Relaxed structures from a DFT study of interstitial B at the metastable form of the coincidence interface of Si-terminated NiSi2(111) with O-terminated α-quartz SiO2(0001)

They can include metastable forms and reference structures, such as a clean host or a free molecule. Learned potentials proposed many of the starting structures, and made any amorphous part.

A periodic cell (BNi37O48Si94), relaxed in r2SCAN with the first 33 atoms held:
180
Lattice="9.52 3.2978 0 -7.616 6.5957 0 -0.1649 -0.3403 27.5244" pbc="T T T"
Si -4.725 6.438 22.574
Si 0.007 7.894 22.567
Si -1.216 3.281 22.749
Si 3.422 4.505 22.912
O 3.299 1.285 23.177
O 0.062 6.481 23.345
O -1.65 4.631 23.546
O 7.673 2.518 23.643
O -0.281 2.346 23.702
O 2.869 5.795 23.733
O -5.008 5.403 23.787
O 3.897 3.492 24.135
Si -0.904 5.771 24.498
Si 3.814 1.872 24.638
Si 0.181 2.374 25.287
Si 2.185 5.782 25.254
Si 0.182 8.958 25.283
Si -5.48 5.61 25.359
Si 5.989 5.664 25.499
Ni -1.783 7.681 25.869
Ni 2.107 1.283 26.104
Ni 4.049 4.513 26.11
Ni 0.314 4.602 26.08
Ni -1.708 1.211 26.214
Ni 2.094 7.889 26.163
Ni -3.618 4.494 26.277
Si 0.221 0.179 26.719
Si 5.904 3.304 26.705
Si 3.986 6.716 26.737
Si 2.149 3.438 26.804
Si -1.619 3.474 26.782
Si -3.626 6.698 26.785
Si 0.19 6.78 26.765
Si -1.537 8.148 0.689
Si 2.304 1.613 0.828
Si 4.213 4.835 0.814
Si 0.431 4.904 0.816
Si -1.503 1.605 0.894
Si -3.363 4.932 0.933
Si 2.293 8.2 0.864
Ni 6.123 3.743 1.615
Ni 4.224 7.061 1.597
Ni 0.4 0.512 1.662
Ni -1.46 3.803 1.683
Ni 2.319 3.8 1.689
Ni -3.411 7.128 1.685
Ni 0.376 7.105 1.65
Si 0.427 2.7 2.407
Si 4.217 2.708 2.418
Si -5.313 5.987 2.363
Si -1.503 6.015 2.408
Si 2.297 6.009 2.368
Si 6.132 5.971 2.358
Si 0.409 9.288 2.394
Si 6.132 3.794 3.933
Si 4.218 7.103 3.923
Si 0.408 0.522 3.967
Si -1.479 3.82 3.974
Si 2.331 3.819 3.974
Si -3.397 7.14 3.974
Si 0.392 7.11 3.952
Ni 0.433 2.722 4.746
Ni -5.302 6.007 4.702
Ni 2.308 6.028 4.712
Ni 6.124 6 4.692
Ni 4.236 2.743 4.774
Ni -1.514 6.022 4.758
Ni 0.418 9.297 4.752
Si -1.485 1.62 5.463
Si 2.336 1.612 5.503
Si -3.413 4.902 5.496
Si 0.409 4.932 5.488
Si 4.214 4.942 5.508
Si -1.493 8.22 5.534
Si 2.332 8.211 5.516
Si 6.127 6.02 7.033
Si 0.443 2.744 7.064
Si 4.236 2.76 7.101
Si -5.283 6.03 7.056
Si 2.309 6.049 7.056
Si -1.522 6.06 7.085
Si 0.429 9.306 7.087
Ni -1.463 1.631 7.748
Ni 2.357 1.636 7.815
Ni -3.416 4.911 7.82
Ni 0.394 4.972 7.789
Ni 4.21 4.979 7.826
Ni 2.357 8.221 7.847
Ni -1.502 8.245 7.871
Si -1.492 3.828 8.53
Si 0.453 0.546 8.58
Si 2.303 3.845 8.567
Si 6.137 3.864 8.561
Si 0.408 7.18 8.623
Si -3.384 7.113 8.661
Si 4.228 7.137 8.739
Si -1.421 1.616 10.082
Si 0.311 5.043 10.143
Si -3.431 4.915 10.207
Si 4.125 4.942 10.218
Si 2.361 8.272 10.241
Si 2.443 1.694 10.261
Si -1.581 8.33 10.371
Ni 0.494 0.56 10.825
Ni -1.522 3.807 10.768
Ni 2.135 3.959 10.779
Ni 6.193 3.97 10.798
Ni -3.356 7.014 10.936
Ni 0.402 7.286 10.875
Ni 4.217 7.175 11.138
Si 0.414 2.729 11.546
Ni 4.167 2.796 11.529
Si 2.152 6.115 11.635
Si -3.372 2.791 11.75
Si 8.052 2.872 11.697
Si -5.293 6.1 11.7
Si -1.385 6.057 11.707
B 5.086 4.311 12.363
Ni 3.337 4.686 12.854
Si -1.373 3.058 13.053
Si 3.635 2.561 13.636
Si 3.931 6.672 13.617
Si 8.05 4.085 13.76
Si -0.874 5.166 13.868
O 2.906 7.751 14.345
O 4.655 1.695 14.541
O 0.638 4.947 14.49
O -0.204 0.233 14.629
O 2.281 2.781 14.566
O 6.725 4.233 14.742
O 5.183 6.556 14.71
O -1.715 5.966 14.985
Si 1.393 3.849 15.435
Si 2.148 8.749 15.368
Si 6.014 5.454 15.579
Si -2.579 7.158 15.633
O 0.785 8.09 15.948
O -3.923 6.492 16.188
O -2.349 2.999 16.338
O 0.296 2.987 16.267
O 2.367 4.693 16.415
O 5.017 4.69 16.586
O -6.427 5.834 16.611
O -1.712 7.852 16.798
Si -1.009 3.161 17.231
Si -0.183 8.136 17.247
Si -4.996 6.077 17.304
Si 3.64 4.564 17.415
O -0.898 4.628 17.89
O 7.466 2.969 17.995
O -4.532 4.705 18.034
O 3.571 3.115 18.11
O 0.297 6.973 18.256
O 2.479 0.685 18.361
O -1.058 2.061 18.401
O 3.613 5.752 18.501
Si -0.319 5.673 18.984
Si 3.026 1.988 19.133
Si 7.91 4.029 19.132
Si 4.282 7.069 19.159
O 3.113 7.934 19.829
O 0.899 5.046 19.85
O -1.585 6.119 19.874
O -0.393 0.15 19.996
O 1.765 2.567 19.954
O 4.272 1.564 20.067
O 6.648 4.351 20.105
O -4.132 3.334 20.249
Si 1.14 3.77 20.827
Si -2.438 7.073 20.849
Si 2.35 8.948 20.811
Si 5.923 5.384 21.13
O -0.335 3.469 21.405
O 1.31 8.035 21.642
O -3.44 6.069 21.651
O -6.083 6.46 21.696
O -1.393 7.936 21.745
O 4.657 4.735 21.906
O 2.166 4.007 22.042
O -2.574 2.557 22.279

A periodic cell (BNi37O48Si94), relaxed in r2SCAN with the first 33 atoms held:
180
Lattice="9.52 3.2978 0 -7.616 6.5957 0 -0.1649 -0.3403 27.5244" pbc="T T T"
Si -4.725 6.438 22.574
Si 0.007 7.894 22.567
Si -1.216 3.281 22.749
Si 3.422 4.505 22.912
O 3.299 1.285 23.177
O 0.062 6.481 23.345
O -1.65 4.631 23.546
O 7.673 2.518 23.643
O -0.281 2.346 23.702
O 2.869 5.795 23.733
O -5.008 5.403 23.787
O 3.897 3.492 24.135
Si -0.904 5.771 24.498
Si 3.814 1.872 24.638
Si 0.181 2.374 25.287
Si 2.185 5.782 25.254
Si 0.182 8.958 25.283
Si -5.48 5.61 25.359
Si 5.989 5.664 25.499
Ni -1.783 7.681 25.869
Ni 2.107 1.283 26.104
Ni 4.049 4.513 26.11
Ni 0.314 4.602 26.08
Ni -1.708 1.211 26.214
Ni 2.094 7.889 26.163
Ni -3.618 4.494 26.277
Si 0.221 0.179 26.719
Si 5.904 3.304 26.705
Si 3.986 6.716 26.737
Si 2.149 3.438 26.804
Si -1.619 3.474 26.782
Si -3.626 6.698 26.785
Si 0.19 6.78 26.765
Si -1.544 8.131 0.687
Si 2.301 1.595 0.823
Si 4.2 4.819 0.812
Si 0.421 4.886 0.81
Si -1.511 1.579 0.889
Si -3.371 4.901 0.93
Si 2.29 8.181 0.862
Ni 6.109 3.723 1.602
Ni 4.215 7.038 1.604
Ni 0.369 7.084 1.637
Ni 0.4 0.494 1.652
Ni -1.465 3.772 1.674
Ni 2.302 3.78 1.681
Ni -3.419 7.096 1.67
Si 0.418 2.674 2.411
Si 4.199 2.678 2.389
Si 6.126 5.946 2.353
Si -5.322 5.964 2.362
Si -1.509 5.983 2.386
Si 2.285 5.984 2.362
Si 0.402 9.269 2.366
Si 6.11 3.76 3.915
Si 0.383 7.072 3.934
Si 4.201 7.063 3.927
Si 0.402 0.488 3.956
Si -1.493 3.769 3.962
Si 2.302 3.779 3.962
Si -3.415 7.084 3.954
Ni 4.204 2.686 4.721
Ni -5.318 5.966 4.707
Ni -1.521 5.966 4.716
Ni 2.286 5.986 4.71
Ni 6.11 5.958 4.69
Ni 0.407 9.269 4.699
Ni 0.413 2.678 4.764
Si -1.504 1.57 5.47
Si 2.317 1.567 5.51
Si -3.419 4.859 5.481
Si 0.389 4.889 5.496
Si 4.194 4.88 5.466
Si -1.507 8.173 5.453
Si 2.306 8.171 5.492
Si 4.195 2.687 7.033
Si -1.533 5.976 7.029
Si 6.111 5.964 7.03
Si 0.425 9.264 7.019
Si 0.418 2.684 7.086
Si -5.309 5.976 7.062
Si 2.294 5.977 7.051
Ni -1.51 8.18 7.733
Ni -1.498 1.558 7.773
Ni 2.336 1.578 7.839
Ni -3.425 4.866 7.802
Ni 0.369 4.92 7.812
Ni 4.204 4.875 7.77
Ni 2.308 8.157 7.813
Si -1.522 3.764 8.545
Si 0.431 0.473 8.584
Si 6.109 3.733 8.551
Si 2.295 3.794 8.586
Si 4.206 7.049 8.63
Si -3.347 7.093 8.622
Si 0.35 7.148 8.626
B -1.486 8.263 9.748
Si -1.423 1.529 10.111
Si 4.214 4.799 10.134
Si -3.399 4.845 10.187
Si 0.336 4.982 10.159
Si 2.342 8.206 10.201
Si 2.476 1.627 10.316
Ni 0.53 0.499 10.834
Ni -1.518 3.715 10.793
Ni 6.218 3.787 10.756
Ni 2.176 3.927 10.822
Ni -3.229 6.99 10.849
Ni 4.229 7.051 10.902
Ni 0.353 7.271 10.874
Ni 4.114 2.746 11.516
Si 0.421 2.68 11.576
Si -5.216 5.993 11.616
Si 2.169 6.085 11.598
Si -1.345 5.887 11.743
Si 6.115 5.914 11.688
Si 8.129 2.901 11.816
Si -1.568 8.294 11.795
Ni 3.969 5.014 12.489
Si -1.404 3.037 13.089
Si 3.644 2.974 13.626
Si 8.138 4.091 13.841
Si -0.947 5.185 13.938
Si 3.916 6.42 14.068
O 2.199 2.999 14.427
O 2.932 7.639 14.497
O 4.533 1.988 14.616
O -0.084 0.22 14.671
O 0.503 5.061 14.706
O -1.877 6.158 14.835
O 6.838 4.182 14.866
O 5.21 6.484 15.048
Si 2.178 8.739 15.449
Si 1.421 3.954 15.474
Si -2.667 7.353 15.585
Si 6.163 5.359 15.769
O 0.782 8.114 15.964
O -3.972 6.64 16.203
O 2.545 4.779 16.33
O -2.181 2.957 16.41
O 0.477 3.026 16.421
O -6.413 5.801 16.703
O 5.191 4.587 16.794
O -1.722 7.928 16.765
Si -0.205 8.194 17.247
Si -0.871 3.172 17.33
Si -4.97 6.121 17.345
Si 3.715 4.574 17.453
O -0.842 4.665 17.926
O 7.493 3.038 17.972
O 3.501 3.138 18.131
O -4.458 4.755 18.063
O 0.269 7.047 18.28
O 2.461 0.693 18.432
O -0.968 2.092 18.511
O 3.653 5.798 18.493
Si -0.314 5.736 19.017
Si 2.993 2.016 19.175
Si 7.933 4.044 19.16
Si 4.333 7.105 19.167
O 3.15 7.943 19.843
O 0.901 5.12 19.899
O -1.61 6.163 19.866
O -0.402 0.116 20.021
O 1.724 2.605 19.968
O 4.25 1.617 20.105
O 6.651 4.352 20.11
O -4.093 3.347 20.258
Si 1.124 3.815 20.845
Si 2.36 8.93 20.829
Si -2.454 7.106 20.858
Si 5.929 5.384 21.139
O -0.354 3.502 21.402
O -3.446 6.079 21.642
O -6.089 6.465 21.709
O -1.393 7.952 21.749
O 1.322 8.008 21.651
O 4.648 4.741 21.894
O 2.156 4.01 22.058
O -2.57 2.54 22.293

A periodic cell (BNi37O48Si94), relaxed in r2SCAN with the first 33 atoms held:
180
Lattice="9.52 3.2978 0 -7.616 6.5957 0 -0.1649 -0.3403 27.5244" pbc="T T T"
Si -4.725 6.438 22.574
Si 0.007 7.894 22.567
Si -1.216 3.281 22.749
Si 3.422 4.505 22.912
O 3.299 1.285 23.177
O 0.062 6.481 23.345
O -1.65 4.631 23.546
O 7.673 2.518 23.643
O -0.281 2.346 23.702
O 2.869 5.795 23.733
O -5.008 5.403 23.787
O 3.897 3.492 24.135
Si -0.904 5.771 24.498
Si 3.814 1.872 24.638
Si 0.181 2.374 25.287
Si 2.185 5.782 25.254
Si 0.182 8.958 25.283
Si -5.48 5.61 25.359
Si 5.989 5.664 25.499
Ni -1.783 7.681 25.869
Ni 2.107 1.283 26.104
Ni 4.049 4.513 26.11
Ni 0.314 4.602 26.08
Ni -1.708 1.211 26.214
Ni 2.094 7.889 26.163
Ni -3.618 4.494 26.277
Si 0.221 0.179 26.719
Si 5.904 3.304 26.705
Si 3.986 6.716 26.737
Si 2.149 3.438 26.804
Si -1.619 3.474 26.782
Si -3.626 6.698 26.785
Si 0.19 6.78 26.765
Si -1.534 8.147 0.686
Si 2.312 1.608 0.826
Si 4.214 4.835 0.811
Si 0.435 4.901 0.813
Si -1.496 1.603 0.892
Si -3.356 4.923 0.931
Si 2.299 8.198 0.863
Ni 6.124 3.746 1.601
Ni 0.379 7.104 1.639
Ni 4.229 7.059 1.599
Ni 0.407 0.51 1.66
Ni -1.451 3.798 1.685
Ni 2.324 3.796 1.681
Ni -3.402 7.117 1.674
Si 0.436 2.697 2.41
Si 4.223 2.698 2.399
Si -5.306 5.986 2.361
Si -1.494 6.01 2.402
Si 2.298 6.005 2.355
Si 6.138 5.97 2.355
Si 0.409 9.289 2.377
Si 6.132 3.798 3.916
Si 0.4 7.11 3.938
Si 4.223 7.101 3.922
Si 0.415 0.518 3.963
Si -1.465 3.812 3.975
Si 2.339 3.81 3.962
Si -3.383 7.12 3.96
Ni 4.245 2.715 4.74
Ni -5.293 6.007 4.701
Ni 2.307 6.021 4.696
Ni 6.131 6.004 4.694
Ni 0.411 9.302 4.722
Ni 0.451 2.714 4.755
Ni -1.491 6.013 4.75
Si -1.476 1.617 5.458
Si 2.353 1.606 5.515
Si -3.394 4.909 5.491
Si 0.422 4.924 5.499
Si 4.216 4.918 5.455
Si -1.485 8.21 5.523
Si 2.326 8.212 5.474
Si 8.042 2.724 7.048
Si -5.27 6.029 7.046
Si 2.315 6.041 7.033
Si 6.134 6.027 7.027
Si 0.462 2.735 7.072
Si 4.255 2.729 7.06
Si -1.49 6.045 7.077
Ni -1.458 1.637 7.75
Ni 2.386 1.626 7.843
Ni -3.387 4.927 7.818
Ni 4.207 4.934 7.751
Ni 0.421 4.955 7.817
Ni 2.34 8.233 7.777
Ni -1.48 8.232 7.867
Si 6.149 3.862 8.521
Si 0.455 0.543 8.552
Si -1.481 3.831 8.554
Si 2.325 3.844 8.608
Si 4.229 7.122 8.585
Si 0.431 7.172 8.618
Si -3.343 7.11 8.711
Si -1.407 1.649 10.086
Si 4.236 4.892 10.068
Si 2.347 8.315 10.148
Si 2.503 1.68 10.236
Si -3.368 4.926 10.214
Si 0.378 5.039 10.174
Si -1.531 8.359 10.318
Ni 6.205 3.999 10.734
Ni 0.527 0.597 10.803
Ni -1.456 3.837 10.808
Ni 4.225 7.171 10.837
Ni 2.217 3.982 10.896
Ni 0.411 7.288 10.885
Ni -3.274 7.01 11.095
Ni 4.247 2.738 11.53
Si 0.46 2.731 11.602
Si 8.036 2.896 11.645
Si -5.294 6.042 11.632
Si 2.2 6.217 11.556
Si -3.386 2.778 11.666
Si -1.316 6.037 11.78
Ni 3.984 5.214 12.364
B 4.43 1.438 12.894
Si 2.923 3.433 13.047
Si -1.375 3.007 13.056
Si 8.036 4.034 13.727
Si -0.901 5.082 13.938
Si 3.909 6.453 14.057
O -2.925 7.828 14.176
O 2.22 3.021 14.462
O 2.933 7.66 14.513
O -0.184 0.183 14.578
O 0.594 5.076 14.643
O 6.733 4.111 14.756
O -1.868 5.638 15.123
O 5.163 6.426 15.078
Si 2.112 8.749 15.413
Si 1.42 3.98 15.513
Si -2.649 6.973 15.543
Si 6.124 5.267 15.726
O 0.727 8.095 15.911
O -4.058 6.558 16.17
O -2.183 2.824 16.346
O 0.457 3.053 16.427
O 2.541 4.785 16.37
O -1.787 7.849 16.587
O -6.521 5.859 16.691
O 5.183 4.499 16.783
Si -0.287 8.089 17.169
Si -0.917 3.068 17.312
Si -5.058 6.072 17.335
Si 3.72 4.507 17.466
O 7.367 2.872 18.008
O -0.984 4.504 18.023
O -4.557 4.68 18.003
O 3.47 3.057 18.095
O 0.182 6.87 18.112
O -0.978 1.909 18.415
O -5.16 7.219 18.451
O 3.683 5.69 18.551
Si -0.371 5.64 18.994
Si 7.9 3.913 19.135
Si 2.974 1.964 19.174
Si 4.34 7.031 19.172
O 0.885 5.079 19.853
O -1.611 6.167 19.865
O 3.173 7.849 19.893
O -0.399 -0.001 19.956
O 1.71 2.568 19.967
O 4.24 1.6 20.105
O 6.669 4.288 20.128
O -4.025 3.311 20.214
Si 1.125 3.797 20.833
Si 2.377 8.879 20.831
Si -2.453 7.102 20.864
Si 5.951 5.352 21.132
O -0.352 3.501 21.401
O -3.439 6.073 21.65
O -6.082 6.453 21.686
O -1.389 7.957 21.741
O 1.334 7.986 21.671
O 4.65 4.749 21.89
O 2.167 4.015 22.033
O -2.558 2.524 22.286

A periodic cell (Ni37O48Si94), relaxed in r2SCAN with the first 33 atoms held:
179
Lattice="9.52 3.2978 0 -7.616 6.5957 0 -0.1649 -0.3403 27.5244" pbc="T T T"
Si -4.725 6.438 22.574
Si 0.007 7.894 22.567
Si -1.216 3.281 22.749
Si 3.422 4.505 22.912
O 3.299 1.285 23.177
O 0.062 6.481 23.345
O -1.65 4.631 23.546
O 7.673 2.518 23.643
O -0.281 2.346 23.702
O 2.869 5.795 23.733
O -5.008 5.403 23.787
O 3.897 3.492 24.135
Si -0.904 5.771 24.498
Si 3.814 1.872 24.638
Si 0.181 2.374 25.287
Si 2.185 5.782 25.254
Si 0.182 8.958 25.283
Si -5.48 5.61 25.359
Si 5.989 5.664 25.499
Ni -1.783 7.681 25.869
Ni 2.107 1.283 26.104
Ni 4.049 4.513 26.11
Ni 0.314 4.602 26.08
Ni -1.708 1.211 26.214
Ni 2.094 7.889 26.163
Ni -3.618 4.494 26.277
Si 0.221 0.179 26.719
Si 5.904 3.304 26.705
Si 3.986 6.716 26.737
Si 2.149 3.438 26.804
Si -1.619 3.474 26.782
Si -3.626 6.698 26.785
Si 0.19 6.78 26.765
Si -1.547 8.128 0.69
Si 2.298 1.589 0.828
Si 4.201 4.814 0.815
Si 0.425 4.881 0.817
Si -1.513 1.578 0.894
Si -3.372 4.902 0.933
Si 2.286 8.177 0.866
Ni 6.108 3.717 1.609
Ni 4.214 7.034 1.602
Ni 0.364 7.081 1.645
Ni 0.392 0.487 1.663
Ni -1.466 3.776 1.683
Ni 2.31 3.771 1.694
Ni -3.419 7.094 1.682
Si 0.416 2.671 2.414
Si 4.205 2.671 2.411
Si 6.124 5.94 2.351
Si -5.324 5.959 2.363
Si -1.512 5.984 2.407
Si 2.282 5.98 2.361
Si 0.396 9.263 2.385
Si 6.109 3.745 3.926
Si 0.373 7.068 3.949
Si 4.197 7.055 3.926
Si 0.391 0.477 3.97
Si -1.494 3.772 3.974
Si 2.31 3.765 3.978
Si -3.413 7.08 3.971
Ni 6.109 5.947 4.68
Ni -5.321 5.958 4.705
Ni 2.281 5.978 4.702
Ni 0.394 9.257 4.735
Ni 0.411 2.672 4.761
Ni 4.216 2.671 4.764
Ni -1.523 5.971 4.756
Si -1.508 1.567 5.479
Si 2.313 1.558 5.512
Si -3.425 4.847 5.483
Si 0.39 4.88 5.506
Si 4.191 4.877 5.463
Si -1.507 8.166 5.537
Si 2.302 8.162 5.498
Si 6.097 5.946 7.021
Si 2.278 5.977 7.047
Si 0.409 2.672 7.083
Si 4.214 2.662 7.094
Si -5.31 5.967 7.058
Si -1.535 5.986 7.088
Si 0.4 9.245 7.075
Ni -1.508 1.56 7.774
Ni 2.321 1.562 7.826
Ni -3.435 4.833 7.793
Ni 0.374 4.898 7.819
Ni 4.174 4.876 7.752
Ni 2.318 8.157 7.811
Ni -1.507 8.167 7.874
Si 0.417 0.473 8.585
Si -1.523 3.759 8.553
Si 2.285 3.766 8.597
Si 6.088 3.786 8.581
Si -3.405 7.04 8.644
Si 4.197 7.039 8.638
Si 0.397 7.109 8.652
Si -1.467 1.555 10.12
Si 4.148 4.812 10.101
Si -3.432 4.806 10.183
Si 0.336 4.966 10.18
Si 2.334 8.197 10.209
Si 2.421 1.598 10.312
Si -1.571 8.251 10.414
Ni 0.454 0.49 10.827
Ni -1.514 3.75 10.796
Ni 2.155 3.885 10.837
Ni 6.136 3.918 10.809
Ni -3.362 6.912 10.895
Ni 4.196 7.035 10.916
Ni 0.422 7.202 10.915
Ni 4.153 2.691 11.379
Si 0.396 2.661 11.59
Si -5.306 5.971 11.626
Si 2.199 6.026 11.632
Si 7.993 2.823 11.705
Si -1.4 5.986 11.689
Si 6.12 5.997 11.734
Ni 4.046 4.961 12.451
Si -1.41 3.056 13.091
Si 3.705 2.904 13.519
Si 8.068 4.039 13.757
Si -0.896 5.214 13.882
Si 3.926 6.354 14.054
O 2.287 2.947 14.38
O -0.138 0.131 14.536
O 4.638 1.922 14.468
O 2.931 7.574 14.459
O 0.6 5.039 14.562
O 6.827 4.157 14.85
O -1.753 6.141 14.888
O 5.209 6.451 15.046
Si 1.483 3.935 15.382
Si 2.185 8.707 15.38
Si -2.594 7.358 15.537
Si 6.179 5.339 15.763
O 0.826 8.087 15.985
O -3.909 6.663 16.155
O 0.501 3.048 16.335
O 2.596 4.762 16.256
O -2.154 2.941 16.376
O -6.365 5.852 16.576
O -1.699 7.997 16.724
O 5.224 4.585 16.817
Si -0.184 8.207 17.246
Si -0.831 3.174 17.274
Si -4.947 6.164 17.273
Si 3.727 4.602 17.43
O -0.814 4.662 17.885
O 7.537 3.048 17.975
O -4.466 4.81 18.039
O 3.496 3.2 18.166
O 2.453 0.751 18.34
O 0.241 7.053 18.292
O 3.63 5.867 18.417
O -0.903 2.092 18.46
Si -0.309 5.716 19.003
Si 7.942 4.087 19.146
Si 4.296 7.162 19.128
Si 3.001 2.024 19.153
O 3.097 8.01 19.771
O 0.913 5.092 19.872
O -1.603 6.108 19.876
O 1.742 2.575 19.99
O 6.63 4.445 20.041
O -0.449 0.174 20.091
O 4.266 1.574 20.053
O -4.175 3.393 20.262
Si 1.132 3.8 20.84
Si -2.444 7.082 20.843
Si 2.339 8.955 20.825
Si 5.903 5.429 21.114
O -0.345 3.499 21.406
O -3.442 6.079 21.647
O -6.084 6.457 21.702
O -1.385 7.943 21.729
O 1.327 8.007 21.653
O 4.65 4.747 21.891
O 2.158 4.013 22.056
O -2.578 2.569 22.263

A slab (BNi37O48Si94, net moment 3.8 μB), relaxed in r2SCAN with the first 33 atoms held:
180
Lattice="9.52 3.2978 0 -7.616 6.5957 0 0 0 39.92" pbc="T T F"
Si -4.725 6.438 15.118
Si 0.007 7.894 15.111
Si -1.216 3.281 15.294
Si 3.422 4.505 15.457
O 3.299 1.285 15.722
O 0.062 6.481 15.89
O -1.65 4.631 16.091
O -0.281 2.346 16.247
O 0.057 9.114 16.187
O -5.008 5.403 16.331
O 2.869 5.795 16.277
O 3.897 3.492 16.68
Si -0.904 5.771 17.042
Si 3.814 1.872 17.183
Si 0.181 2.374 17.831
Si 2.185 5.782 17.799
Si 0.182 8.958 17.827
Si -5.48 5.61 17.904
Si 5.989 5.664 18.043
Ni -1.783 7.681 18.413
Ni 2.107 1.283 18.648
Ni 0.314 4.602 18.624
Ni 4.049 4.513 18.654
Ni 2.094 7.889 18.708
Ni -3.618 4.494 18.822
Ni 7.812 4.509 18.758
Si 5.904 3.304 19.25
Si 0.221 0.179 19.264
Si 2.149 3.438 19.348
Si -1.619 3.474 19.327
Si -3.626 6.698 19.329
Si 3.986 6.716 19.282
Si 0.19 6.78 19.31
O 2.371 9.025 6.499
O -2.164 7.372 6.632
O 0.917 4.118 6.867
O 5.606 5.747 6.883
O 2.715 2.306 7.58
O 7.407 3.977 7.662
O -0.723 0.845 8.048
Si 1.934 9.236 8.041
O 4.07 2.453 8.068
Si 1.758 3.572 8.132
Si -2.756 7.573 8.121
Si 6.478 5.287 8.162
O -3.75 6.402 8.602
O 0.89 8.163 8.631
O -2.022 3.091 8.764
O 2.732 4.644 8.853
O -6.35 6.036 9.074
O 0.668 3.001 9.192
O 5.406 4.817 9.288
O -1.66 7.821 9.286
Si -4.89 6.227 9.724
Si -0.813 3.175 9.828
Si -0.181 8.153 9.829
Si 3.93 4.665 9.935
O -0.833 4.636 10.51
O 7.406 2.964 10.629
O -4.493 4.937 10.628
O 2.665 0.951 10.654
O 3.832 3.348 10.869
O 3.708 5.945 10.896
O 0.284 7.014 10.873
O -1.081 2.079 10.984
Si 3.14 2.121 11.643
Si -0.284 5.693 11.583
Si 7.878 4.058 11.707
Si 4.321 7.213 11.66
O 3.109 7.997 12.368
O 1.821 2.612 12.456
O 0.936 5.097 12.481
O -1.555 6.095 12.495
O 4.262 1.535 12.649
O 9.086 3.491 12.608
O 6.62 4.403 12.682
O 5.376 6.715 12.798
Si 1.165 3.766 13.372
Si -2.433 7.061 13.414
Si 2.335 8.976 13.363
Si 5.898 5.458 13.666
O -0.311 3.441 13.963
O -3.429 6.055 14.233
O 1.319 8.036 14.207
O -6.096 6.474 14.271
O -1.41 7.941 14.334
O 4.644 4.796 14.465
O 2.167 3.958 14.629
O -2.599 2.598 14.846
Si -1.713 7.78 20.761
Si 2.134 1.24 20.899
Si 0.26 4.533 20.887
Si 4.041 4.472 20.883
Si 2.123 7.827 20.936
Si -3.535 4.546 21.003
Si 7.847 4.527 20.963
Ni 0.229 0.135 21.736
Ni 5.943 3.373 21.672
Ni -3.587 6.737 21.744
Ni 0.2 6.733 21.712
Ni 4.051 6.692 21.68
Ni -1.632 3.425 21.753
Ni 2.149 3.43 21.758
Si -5.486 5.613 22.442
Si 2.117 5.636 22.427
Si 5.959 5.593 22.418
Si 0.228 8.916 22.448
Si 0.257 2.324 22.469
Si 4.041 2.318 22.461
Si -1.675 5.636 22.463
Si 0.227 0.129 24.044
Si -1.655 3.425 24.041
Si 2.149 3.427 24.041
Si 5.937 3.404 23.99
Si -3.577 6.722 24.034
Si 0.21 6.731 24.018
Si 4.036 6.718 24.006
Ni 0.258 2.328 24.809
Ni 4.048 2.312 24.806
Ni -5.482 5.618 24.799
Ni -1.681 5.626 24.808
Ni 2.116 5.645 24.773
Ni 5.944 5.605 24.75
Ni 0.214 8.922 24.799
Si 4.024 4.52 25.508
Si 7.858 4.531 25.545
Si 2.148 1.22 25.594
Si -3.576 4.505 25.555
Si 0.225 4.53 25.561
Si -1.679 7.815 25.596
Si 2.125 7.833 25.561
Si 0.259 2.334 27.139
Si 4.048 2.293 27.142
Si -1.691 5.639 27.142
Si 2.107 5.645 27.116
Si 5.936 5.598 27.09
Si 0.223 8.927 27.139
Si -5.463 5.623 27.151
Ni 3.996 4.494 27.785
Ni 7.875 4.543 27.844
Ni 2.157 1.226 27.926
Ni -3.566 4.483 27.87
Ni 0.206 4.549 27.866
Ni -1.678 7.814 27.937
Ni 2.131 7.85 27.866
Si 5.942 3.451 28.603
Si 4.017 6.684 28.618
Si 0.265 0.137 28.71
Si -1.668 3.419 28.705
Si 2.092 3.429 28.716
Si -3.575 6.681 28.733
Si 0.239 6.758 28.706
Si 4.031 4.378 30.1
Si 7.92 4.504 30.188
Si 0.172 4.649 30.209
Si -3.566 4.43 30.256
Si 2.154 7.849 30.261
Si 2.291 1.292 30.382
Si -1.778 7.867 30.433
Ni 6.035 3.503 30.818
Ni 4.035 6.639 30.824
Ni 0.363 0.167 30.98
Ni -1.612 3.387 31.037
Ni 1.97 3.6 30.992
Ni -3.579 6.516 30.995
Ni 0.241 6.815 30.979
Ni 4.011 2.338 31.468
Si 5.958 5.609 31.74
Si -5.472 5.466 31.823
Si -1.636 5.694 31.785
Si 0.232 9.008 31.763
Si 0.239 2.265 31.873
Ni 4.039 4.683 32.291
Si 1.832 5.642 32.266
B 1.145 3.761 33.023
Si -1.872 2.151 33.333
Si 2.94 3.034 33.319
Si -0.808 4.166 33.319
Si 3.698 6.774 33.263
Si 9.214 3.532 33.388
